Relaxed structures from a DFT study of the aqueous oxidation of the Si-Si bond of SiH(GeH3)(SiH3)-SiH3 (a cluster model of SiGe) by H2O2; 3 further explicit waters

They can include metastable forms and fragments. Learned potentials proposed many of the starting structures.

The reactants' complex (1 Ge, 18 H, 5 O and 3 Si atoms, singlet), relaxed in B3LYP-D4 in a continuum of water:
27
pbc="F F F"
Si -0.36 0.206 -2.771
Si -0.989 0.857 -0.609
Ge -2.462 -0.777 0.337
Si -2.087 2.927 -0.689
O 3.742 -0.681 -0.111
O 2.676 -0.693 -1.086
O 2.603 0.736 1.883
O 1.058 -2.459 0.141
O 0.653 -1.131 2.551
H -1.559 0.213 -3.651
H 0.644 1.14 -3.346
H 0.21 -1.166 -2.775
H 0.218 0.982 0.25
H -3.903 -0.558 -0.17
H -2.471 -0.671 1.878
H -2.035 -2.211 -0.043
H -1.203 3.986 -1.246
H -3.292 2.822 -1.554
H -2.524 3.351 0.668
H 3.365 -0.111 0.616
H 1.873 0.137 2.163
H 2.047 -1.369 -0.705
H 2.157 1.522 1.533
H 0.195 -2.565 -0.287
H 0.86 -2.031 1.006
H -0.259 -0.816 2.663
H 0.843 -1.643 3.354

The products' complex (1 Ge, 18 H, 5 O and 3 Si atoms, singlet), relaxed in B3LYP-D4 in a continuum of water:
27
pbc="F F F"
Si 1.613 2.955 1.981
Si 0.445 1.667 0.396
Ge 1.884 1.088 -1.436
Si 0.394 -1.001 2.009
O -0.155 0.28 1.11
O -2.757 -0.314 -0.034
O -1.669 -0.104 -2.567
O -2.076 -2.989 -0.19
O -0.051 -2.235 -1.895
H 2.852 2.253 2.409
H 0.781 3.224 3.184
H 1.994 4.25 1.357
H -0.739 2.417 -0.095
H 3.058 2.085 -1.531
H 2.47 -0.321 -1.205
H 1.144 1.089 -2.789
H -0.789 -1.684 2.573
H 1.16 -1.93 1.146
H 1.268 -0.496 3.095
H -1.998 -0.021 0.504
H -2.451 -0.148 -0.959
H -1.136 0.694 -2.703
H -1.01 -0.821 -2.396
H -2.404 -2.068 -0.039
H -1.884 -3.341 0.692
H 0.731 -1.945 -1.4
H -0.677 -2.583 -1.215

An intermediate (1 Ge, 18 H, 5 O and 3 Si atoms, singlet), relaxed in B3LYP-D4 in a continuum of water:
27
pbc="F F F"
Si 3.16 0.751 -1.665
Si 1.397 0.141 -0.247
Ge 2.334 -0.425 1.882
Si 0.344 -1.796 -1.091
O -2.572 -1.641 -0.85
O -1.395 -0.833 -0.559
O -1.725 -0.245 1.987
O -2.239 2.117 1.403
O -2.178 1.628 -1.042
H 4.161 -0.346 -1.753
H 2.68 1.036 -3.046
H 3.866 1.968 -1.175
H 0.544 1.343 -0.025
H 3.181 -1.714 1.789
H 1.219 -0.686 2.924
H 3.242 0.688 2.452
H -0.246 -1.835 -2.463
H -0.104 -2.869 -0.156
H 1.696 -2.446 -1.462
H -2.575 -1.671 -1.824
H -1.868 0.67 -0.955
H -2.021 1.135 1.757
H -1.557 -0.56 1.042
H -3.128 2.363 1.714
H -0.886 -0.362 2.463
H -2.275 1.999 0.347
H -3.057 1.591 -1.45
